Relaxed crystal structures

ScAlZr2N2 (P63/mmc), relaxed in r2SCAN:
{"group": "P6_3/mmc", "cell": {"a": 3.235, "c": 19.497}, "sites": [["Sc", "2a", 0, 0, 0], ["Al", "2b", 0, 0, 0.25], ["Zr", "4f", "1/3", "2/3", 0.1304], ["N", "4f", "1/3", "2/3", 0.5673]]}

ScZr2N2 (R-3m), relaxed in r2SCAN:
{"group": "R-3m", "cell": {"a": 3.249, "c": 23.486}, "sites": [["Sc", "3a", 0, 0, 0], ["Zr", "6c", 0, 0, 0.2243], ["N", "6c", 0, 0, 0.3892]]}

ScZr2SnN2 (P63/mmc), relaxed in r2SCAN:
{"group": "P6_3/mmc", "cell": {"a": 3.247, "c": 19.955}, "sites": [["Sc", "2a", 0, 0, 0], ["Sn", "2b", 0, 0, 0.25], ["Zr", "4f", "1/3", "2/3", 0.129], ["N", "4f", "1/3", "2/3", 0.5649]]}

ScInZr2N2 (P63/mmc), relaxed in r2SCAN:
{"group": "P6_3/mmc", "cell": {"a": 3.273, "c": 19.957}, "sites": [["Sc", "2a", 0, 0, 0], ["In", "2b", 0, 0, 0.25], ["Zr", "4f", "1/3", "2/3", 0.1253], ["N", "4f", "1/3", "2/3", 0.5658]]}

ZnScZr2N2 (P63/mmc), relaxed in r2SCAN:
{"group": "P6_3/mmc", "cell": {"a": 3.261, "c": 19.052}, "sites": [["Sc", "2a", 0, 0, 0], ["Zn", "2b", 0, 0, 0.25], ["Zr", "4f", "1/3", "2/3", 0.1319], ["N", "4f", "1/3", "2/3", 0.5696]]}

LuInZr2N2 (P63/mmc), relaxed in r2SCAN:
{"group": "P6_3/mmc", "cell": {"a": 3.317, "c": 20.207}, "sites": [["Lu", "2a", 0, 0, 0], ["In", "2b", 0, 0, 0.25], ["Zr", "4f", "1/3", "2/3", 0.1279], ["N", "4f", "1/3", "2/3", 0.5693]]}

Sc5Zr5N4 (P-3m1), relaxed in r2SCAN:
{"group": "P-3m1", "cell": {"a": 3.21, "c": 26.107}, "sites": [["Sc", "1a", 0, 0, 0], ["Sc", "2d", "1/3", "2/3", 0.0968], ["Sc", "2d", "1/3", "2/3", 0.8058], ["N", "2d", "1/3", "2/3", 0.9498], ["N", "2c", 0, 0, 0.1512], ["Zr", "2c", 0, 0, 0.3024], ["Zr", "2d", "1/3", "2/3", 0.6001], ["Zr", "1b", 0, 0, 0.5]]}

Sc5Zr5N4 (P-3m1), relaxed in PBEsol:
{"group": "P-3m1", "cell": {"a": 3.177, "c": 25.817}, "sites": [["Sc", "1a", 0, 0, 0], ["Sc", "2d", "1/3", "2/3", 0.0973], ["Sc", "2d", "1/3", "2/3", 0.8049], ["N", "2d", "1/3", "2/3", 0.9495], ["N", "2c", 0, 0, 0.152], ["Zr", "2c", 0, 0, 0.3031], ["Zr", "2d", "1/3", "2/3", 0.5993], ["Zr", "1b", 0, 0, 0.5]]}

Sc8Zr7N6 (R-3m), relaxed in r2SCAN:
{"group": "R-3m", "cell": {"a": 3.215, "c": 117.502}, "sites": [["Zr", "3a", 0, 0, 0], ["Zr", "6c", 0, 0, 0.355], ["Zr", "6c", 0, 0, 0.8007], ["Zr", "6c", 0, 0, 0.1555], ["Sc", "6c", 0, 0, 0.0458], ["Sc", "6c", 0, 0, 0.7339], ["Sc", "6c", 0, 0, 0.4219], ["Sc", "6c", 0, 0, 0.1101], ["N", "6c", 0, 0, 0.3888], ["N", "6c", 0, 0, 0.0779], ["N", "6c", 0, 0, 0.7671]]}

Lu8Zr7N6 (R-3m), relaxed in r2SCAN:
{"group": "R-3m", "cell": {"a": 3.327, "c": 120.221}, "sites": [["Zr", "3a", 0, 0, 0], ["Zr", "6c", 0, 0, 0.3541], ["Zr", "6c", 0, 0, 0.8022], ["Zr", "6c", 0, 0, 0.1561], ["Lu", "6c", 0, 0, 0.0446], ["Lu", "6c", 0, 0, 0.7338], ["Lu", "6c", 0, 0, 0.4227], ["Lu", "6c", 0, 0, 0.1118], ["N", "6c", 0, 0, 0.3884], ["N", "6c", 0, 0, 0.0782], ["N", "6c", 0, 0, 0.7681]]}

Lu8Zr7N6 (P-31m), relaxed in r2SCAN:
{"group": "P-31m", "cell": {"a": 5.755, "c": 13.432}, "sites": [["Zr", "1a", 0, 0, 0], ["Lu", "2c", "1/3", "2/3", 0], ["N", "6k", 0.6713, 0, 0.1019], ["Lu", "6k", 0.3344, 0, 0.1971], ["Zr", "6k", 0.6672, 0, 0.4091]]}

Lu3Zr2N2 (P-3m1), relaxed in r2SCAN:
{"group": "P-3m1", "cell": {"a": 3.335, "c": 13.485}, "sites": [["Lu", "1a", 0, 0, 0], ["Lu", "2d", "1/3", "2/3", 0.1978], ["Zr", "2d", "1/3", "2/3", 0.5903], ["N", "2d", "1/3", "2/3", 0.896]]}

Lu8Zr7N6 (R3m), relaxed in r2SCAN:
{"group": "R3m", "cell": {"a": 3.331, "c": 119.646}, "sites": [["Lu", "3a", 0, 0, 0], ["Lu", "3a", 0, 0, 0.6894], ["Lu", "3a", 0, 0, 0.3787], ["Lu", "3a", 0, 0, 0.068], ["Lu", "3a", 0, 0, 0.7574], ["Lu", "3a", 0, 0, 0.4467], ["Lu", "3a", 0, 0, 0.136], ["Lu", "3a", 0, 0, 0.8279], ["N", "3a", 0, 0, 0.3436], ["N", "3a", 0, 0, 0.0335], ["N", "3a", 0, 0, 0.7232], ["N", "3a", 0, 0, 0.4129], ["N", "3a", 0, 0, 0.1026], ["N", "3a", 0, 0, 0.7925], ["Zr", "3a", 0, 0, 0.1832], ["Zr", "3a", 0, 0, 0.8709], ["Zr", "3a", 0, 0, 0.2253], ["Zr", "3a", 0, 0, 0.9131], ["Zr", "3a", 0, 0, 0.2675], ["Zr", "3a", 0, 0, 0.9554], ["Zr", "3a", 0, 0, 0.3093]]}
